Relaxed structures: P42/mnm IrO2(100) on Fm-3m RbCl(100)

3 cells of IrO2(100) on 2 of RbCl(100), with [010] along [011]; the film is strained by +3.7% and −2.2% in the plane and −1.4% along its normal. The learned potential PET-MAD placed the film on the substrate, for up to three pairs of terminations. DFT then relaxed up to 6 Å on each side of the interface, with the rest of the substrate held and the rest of the film rigid, and the same atoms of each slab alone.

The interface (12 Cl, 18 Ir, 36 O and 12 Rb atoms), relaxed in r2SCAN+rVV10:
78
Lattice="4.634 0 0 0 9.268 0 0 0 46.08" pbc="T T F"
Cl 4.629 0.005 6.973
Rb 2.314 2.321 6.976
Cl 4.629 4.639 6.973
Rb 2.314 6.955 6.976
Rb 0.008 0.008 10.234
Cl 2.32 2.325 10.224
Rb 0.008 4.642 10.234
Cl 2.32 6.959 10.224
Cl 0 0 13.519
Rb 2.317 2.317 13.519
Cl 0 4.634 13.519
Rb 2.317 6.951 13.519
Rb 0 0 16.795
Cl 2.317 2.317 16.795
Rb 0 4.634 16.795
Cl 2.317 6.951 16.795
Rb 2.201 7.061 20.042
Cl 4.512 0.161 20.125
Rb 2.2 2.399 20.054
Cl 4.517 4.665 20.102
Cl 2.009 7.202 23.128
Rb 4.332 5.056 23.482
Rb 4.253 0.048 23.692
Cl 2.277 2.845 24.764
O 0.123 1.316 26.02
O 0.118 4.504 26.024
O 0.238 7.554 25.978
Ir 1.004 2.909 26.764
Ir 0.943 5.999 26.931
Ir 0.941 9.098 26.948
O 1.932 4.459 27.645
O 1.929 1.37 27.657
O 1.894 7.547 27.733
O 4.246 2.919 28.212
O 4.183 6.015 28.24
O 4.175 9.088 28.245
Ir 3.298 1.389 29.057
Ir 3.299 4.449 29.051
Ir 3.282 7.551 29.096
O 2.403 2.92 29.923
O 2.387 5.993 29.93
O 2.385 9.11 29.932
O 0.085 1.378 30.423
O 0.084 4.462 30.422
O 0.086 7.553 30.433
Ir 0.983 2.92 31.281
Ir 0.979 6.006 31.287
Ir 0.978 9.1 31.288
O 1.887 1.375 32.13
O 1.887 4.464 32.13
O 1.887 7.554 32.13
O 4.202 2.92 32.644
O 4.202 6.01 32.644
O 4.202 9.099 32.644
Ir 3.296 1.379 33.491
Ir 3.296 4.469 33.491
Ir 3.296 7.558 33.491
O 2.413 2.923 34.382
O 2.413 6.012 34.382
O 2.413 9.102 34.382
O 0.104 1.379 34.813
O 0.104 4.468 34.813
O 0.104 7.557 34.813
Ir 0.976 2.924 35.708
Ir 0.976 6.013 35.708
Ir 0.976 9.103 35.708
O 1.793 1.379 36.662
O 1.793 4.469 36.662
O 1.793 7.558 36.662
O 4.179 2.923 37.025
O 4.179 6.012 37.025
O 4.179 9.101 37.025
Ir 3.266 1.379 37.897
Ir 3.266 4.468 37.897
Ir 3.266 7.558 37.897
O 2.764 2.924 38.943
O 2.764 6.013 38.943
O 2.764 9.102 38.943

The strained slab of P42/mnm IrO2(100) alone (18 Ir and 36 O atoms), relaxed in r2SCAN+rVV10:
54
Lattice="4.634 0 0 0 9.268 0 0 0 26.88" pbc="T T F"
O 0.18 1.47 6.978
O 0.18 4.559 6.978
O 0.18 7.648 6.978
Ir 0.844 3.014 7.945
Ir 0.844 6.104 7.945
Ir 0.844 9.193 7.945
O 1.754 1.47 8.797
O 1.754 4.559 8.797
O 1.755 7.648 8.797
O 3.969 3.015 9.159
O 3.969 6.104 9.159
O 3.969 9.194 9.159
Ir 3.172 1.47 10.127
Ir 3.172 4.56 10.127
Ir 3.172 7.649 10.127
O 2.32 3.015 11.032
O 2.32 6.104 11.032
O 2.32 9.194 11.032
O 0.004 1.47 11.443
O 0.004 4.559 11.443
O 0.004 7.648 11.443
Ir 0.871 3.014 12.338
Ir 0.871 6.103 12.338
Ir 0.871 9.193 12.338
O 1.773 1.47 13.185
O 1.773 4.559 13.185
O 1.773 7.648 13.185
O 4.089 3.015 13.699
O 4.089 6.104 13.699
O 4.089 9.194 13.699
Ir 3.182 1.474 14.546
Ir 3.182 4.563 14.546
Ir 3.182 7.653 14.546
O 2.299 3.018 15.437
O 2.299 6.107 15.437
O 2.299 9.196 15.437
O 4.625 1.473 15.869
O 4.625 4.563 15.869
O 4.625 7.652 15.869
Ir 0.862 3.019 16.763
Ir 0.862 6.108 16.763
Ir 0.862 9.197 16.763
O 1.679 1.474 17.718
O 1.679 4.563 17.718
O 1.679 7.653 17.718
O 4.065 3.017 18.08
O 4.065 6.107 18.08
O 4.065 9.196 18.08
Ir 3.152 1.474 18.952
Ir 3.152 4.563 18.952
Ir 3.152 7.652 18.952
O 2.65 3.018 19.998
O 2.65 6.108 19.998
O 2.65 9.197 19.998
